Relaxed structures from a DFT study of one Fe atom on free-standing monolayer 1H-MoS2 with a vacancy of one Mo and all its six S neighbours

They can include metastable forms and reference structures, such as a clean host or a free molecule. Learned potentials proposed many of the starting structures, and made any amorphous part.

A slab (FeMo26S48), relaxed in r2SCAN+rVV10:
75
Lattice="14.2758 8.2421 0 -14.2758 8.2421 0 0 0 17" pbc="T T F"
S -11.332 9.933 6.945
S -1.553 4.431 6.957
S 1.538 4.429 6.96
S -4.742 4.523 6.957
S 4.719 4.52 6.953
S -9.664 7.348 6.96
S -6.376 7.313 6.954
S -3.171 7.292 6.955
S -0.01 7.285 6.954
S 3.152 7.293 6.954
S 6.358 7.31 6.956
S 9.646 7.337 6.955
S 11.291 9.933 6.954
S -7.995 10.057 6.953
S -4.759 10.082 6.956
S -1.577 10.101 6.957
S 1.553 10.104 6.957
S 4.736 10.08 6.955
S 7.967 10.056 6.957
S -6.337 12.818 6.953
S 6.312 12.821 6.954
S -3.092 12.915 6.955
S 3.068 12.911 6.956
S -0.021 13.042 6.954
Mo -1.43 2.604 8.5
Mo 1.406 2.6 8.5
Mo -3.158 5.431 8.501
Mo -0.009 5.415 8.501
Mo 3.14 5.435 8.501
Mo -6.355 5.469 8.501
Mo 6.33 5.462 8.501
Mo -11.314 8.147 8.5
Mo 11.293 8.122 8.5
Mo -7.992 8.232 8.501
Mo -4.769 8.229 8.501
Mo -1.586 8.234 8.501
Mo 1.566 8.234 8.501
Mo 4.749 8.227 8.501
Mo 7.977 8.23 8.501
Mo -9.613 10.926 8.501
Mo 9.586 10.923 8.501
Mo -6.373 10.981 8.501
Mo -3.153 11.023 8.501
Mo 3.131 11.021 8.501
Mo 6.345 10.982 8.501
Mo -0.016 11.07 8.501
Mo -4.719 13.752 8.501
Mo 4.691 13.757 8.501
Mo -1.589 13.949 8.5
Mo 1.548 13.931 8.5
Fe -0.113 16.41 8.497
S -1.553 4.43 10.045
S 1.538 4.428 10.04
S -4.741 4.523 10.046
S 4.719 4.52 10.049
S -9.665 7.348 10.04
S -6.377 7.313 10.048
S -3.172 7.292 10.047
S -0.01 7.285 10.048
S 3.152 7.293 10.048
S 6.358 7.309 10.046
S 9.647 7.337 10.046
S 11.292 9.932 10.047
S -7.995 10.057 10.049
S -4.759 10.082 10.046
S -1.577 10.102 10.045
S 1.553 10.104 10.046
S 4.736 10.08 10.047
S 7.967 10.055 10.045
S -6.337 12.818 10.049
S 6.311 12.821 10.048
S -3.091 12.916 10.046
S 3.067 12.912 10.045
S -0.021 13.043 10.047
S -11.334 9.933 10.055

A slab (FeMo26S48), relaxed in r2SCAN+rVV10:
75
Lattice="14.2758 8.2421 0 -14.2758 8.2421 0 0 0 17" pbc="T T F"
S -0.013 13.063 6.945
S 2.95 1.714 6.954
S -1.551 4.436 6.954
S 1.525 4.437 6.954
S -4.745 4.531 6.956
S 4.719 4.531 6.956
S -9.669 7.345 6.956
S -6.381 7.316 6.954
S -3.171 7.297 6.955
S -0.013 7.295 6.952
S 3.146 7.297 6.955
S 6.356 7.317 6.954
S 9.644 7.346 6.956
S 11.301 9.956 6.954
S -7.994 10.06 6.955
S -4.76 10.081 6.953
S -1.575 10.111 6.952
S 1.55 10.111 6.953
S 4.735 10.082 6.953
S 7.969 10.061 6.956
S -6.334 12.824 6.953
S 6.309 12.824 6.953
S -3.086 12.911 6.96
S 3.06 12.911 6.96
Fe -0.012 0.113 8.498
Mo -1.406 2.618 8.5
Mo 1.382 2.618 8.5
Mo 4.66 2.695 8.5
Mo -3.159 5.435 8.5
Mo -0.013 5.427 8.5
Mo 3.134 5.436 8.5
Mo -6.358 5.472 8.5
Mo 6.332 5.472 8.5
Mo -11.312 8.153 8.499
Mo -8 8.236 8.5
Mo -4.771 8.232 8.5
Mo -1.586 8.245 8.5
Mo 1.56 8.245 8.5
Mo 4.746 8.232 8.5
Mo 7.974 8.236 8.5
Mo 11.287 8.152 8.5
Mo 9.59 10.937 8.501
Mo -6.368 10.985 8.5
Mo -3.157 11.021 8.5
Mo 3.131 11.021 8.5
Mo 6.343 10.985 8.5
Mo -0.013 11.077 8.5
Mo -4.714 13.759 8.5
Mo 4.688 13.759 8.5
Mo -1.568 13.941 8.5
Mo 1.543 13.941 8.5
S 2.95 1.714 10.046
S -1.55 4.436 10.046
S 1.525 4.436 10.046
S -4.745 4.531 10.045
S 4.719 4.531 10.044
S -9.669 7.346 10.044
S -6.381 7.317 10.046
S -3.171 7.297 10.046
S -0.013 7.295 10.048
S 3.146 7.297 10.045
S 6.356 7.317 10.046
S 9.644 7.346 10.044
S 11.301 9.955 10.046
S -7.994 10.061 10.045
S -4.76 10.082 10.047
S -1.575 10.111 10.048
S 1.549 10.111 10.048
S 4.735 10.082 10.048
S 7.969 10.06 10.045
S -6.334 12.824 10.047
S 6.308 12.824 10.048
S -3.085 12.912 10.04
S 3.06 12.912 10.04
S -0.013 13.063 10.055

A slab (FeMo26S48), relaxed in r2SCAN+rVV10:
75
Lattice="14.2758 8.2421 0 -14.2758 8.2421 0 0 0 17" pbc="T T F"
S 2.975 1.718 6.959
S -1.564 4.428 6.958
S 1.539 4.428 6.958
S -4.761 4.54 6.954
S 4.736 4.54 6.954
S 7.955 4.594 6.952
S -6.385 7.328 6.952
S -3.178 7.291 6.952
S -0.013 7.277 6.953
S 3.153 7.291 6.953
S 6.36 7.328 6.953
S -9.672 7.362 6.958
S 9.647 7.362 6.958
S 11.275 9.961 6.959
S -7.976 10.074 6.954
S -4.75 10.087 6.952
S -1.576 10.092 6.954
S 1.551 10.092 6.954
S 4.725 10.087 6.953
S 7.951 10.074 6.954
S 6.295 12.836 6.953
S -3.077 12.917 6.958
S 3.052 12.917 6.958
S -0.013 13.028 6.959
Mo -1.438 2.608 8.5
Mo 1.413 2.607 8.5
Mo 4.687 2.707 8.5
Mo -3.17 5.435 8.5
Mo -0.013 5.41 8.5
Mo 3.144 5.435 8.5
Mo -6.369 5.486 8.5
Mo 6.344 5.486 8.5
Mo 9.572 5.528 8.5
Mo -11.311 8.163 8.5
Mo -7.997 8.249 8.5
Mo -4.771 8.236 8.5
Mo -1.59 8.226 8.5
Mo 1.565 8.226 8.5
Mo 4.746 8.236 8.5
Mo 7.971 8.248 8.5
Mo 11.286 8.163 8.5
Fe 14.262 8.236 8.502
Mo 9.564 10.949 8.5
Mo -6.353 10.995 8.5
Mo -3.147 11.023 8.5
Mo 3.122 11.023 8.5
Mo 6.328 10.995 8.5
Mo -0.013 11.051 8.5
Mo 4.678 13.77 8.5
Mo -1.563 13.937 8.5
Mo 1.538 13.937 8.5
S 2.975 1.718 10.041
S -1.564 4.428 10.042
S 1.539 4.427 10.042
S -4.761 4.54 10.045
S 4.736 4.54 10.045
S 7.955 4.594 10.047
S -6.385 7.328 10.047
S -3.178 7.291 10.047
S -0.013 7.277 10.047
S 3.153 7.291 10.047
S 6.36 7.328 10.047
S -9.672 7.362 10.042
S 9.647 7.362 10.042
S 11.276 9.96 10.041
S -7.976 10.074 10.045
S -4.75 10.087 10.047
S -1.576 10.092 10.045
S 1.551 10.092 10.046
S 4.725 10.087 10.047
S 7.951 10.074 10.045
S 6.295 12.836 10.047
S -3.077 12.917 10.042
S 3.052 12.917 10.042
S -0.013 13.029 10.041

A slab (Mo26S48, net moment 4 μB), relaxed in r2SCAN+rVV10:
74
Lattice="14.2758 8.2421 0 -14.2758 8.2421 0 0 0 17" pbc="T T F"
S -1.551 4.495 6.941
S 1.547 4.495 6.941
S -9.593 7.301 6.935
S -0.002 7.324 6.949
S 9.589 7.301 6.935
S -6.37 12.791 6.947
S 6.365 12.791 6.947
S -3.159 12.862 6.929
S 3.155 12.862 6.929
S -4.709 4.506 6.953
S 4.705 4.506 6.953
S -6.354 7.293 6.951
S -3.161 7.309 6.951
S 3.157 7.309 6.951
S 6.349 7.293 6.951
S -11.351 9.891 6.976
S 11.347 9.891 6.976
S -8.007 10.041 6.959
S 8.003 10.041 6.959
S -4.771 10.064 6.951
S -1.565 10.123 6.957
S 1.56 10.123 6.957
S 4.767 10.064 6.951
S -0.002 13.103 6.986
Mo -1.41 2.727 8.5
Mo 1.406 2.727 8.5
Mo -6.316 5.448 8.5
Mo 6.311 5.448 8.5
Mo -3.146 5.457 8.5
Mo -0.002 5.465 8.5
Mo 3.142 5.457 8.5
Mo -11.191 8.033 8.5
Mo 11.187 8.033 8.5
Mo -7.966 8.204 8.5
Mo -4.763 8.222 8.5
Mo 4.759 8.222 8.5
Mo 7.962 8.204 8.5
Mo -1.58 8.257 8.5
Mo 1.575 8.257 8.5
Mo -9.631 10.911 8.5
Mo 9.626 10.911 8.5
Mo -6.384 10.96 8.5
Mo -3.172 11.001 8.5
Mo 3.168 11.001 8.5
Mo 6.38 10.96 8.5
Mo -0.002 11.094 8.5
Mo -4.763 13.721 8.5
Mo 4.759 13.721 8.5
Mo -1.733 13.866 8.5
Mo 1.728 13.866 8.5
S -4.709 4.506 10.047
S 4.705 4.506 10.047
S -6.354 7.294 10.05
S -3.161 7.309 10.049
S 3.157 7.309 10.049
S 6.349 7.294 10.05
S -11.352 9.891 10.024
S 11.347 9.891 10.024
S -8.008 10.041 10.041
S 8.003 10.041 10.041
S -4.771 10.064 10.049
S -1.565 10.123 10.044
S 1.56 10.123 10.044
S 4.766 10.064 10.049
S -0.002 13.103 10.014
S -1.551 4.495 10.059
S 1.547 4.495 10.059
S -9.594 7.301 10.065
S -0.002 7.323 10.051
S 9.589 7.301 10.065
S -6.37 12.791 10.053
S 6.365 12.791 10.053
S -3.159 12.862 10.071
S 3.155 12.862 10.071
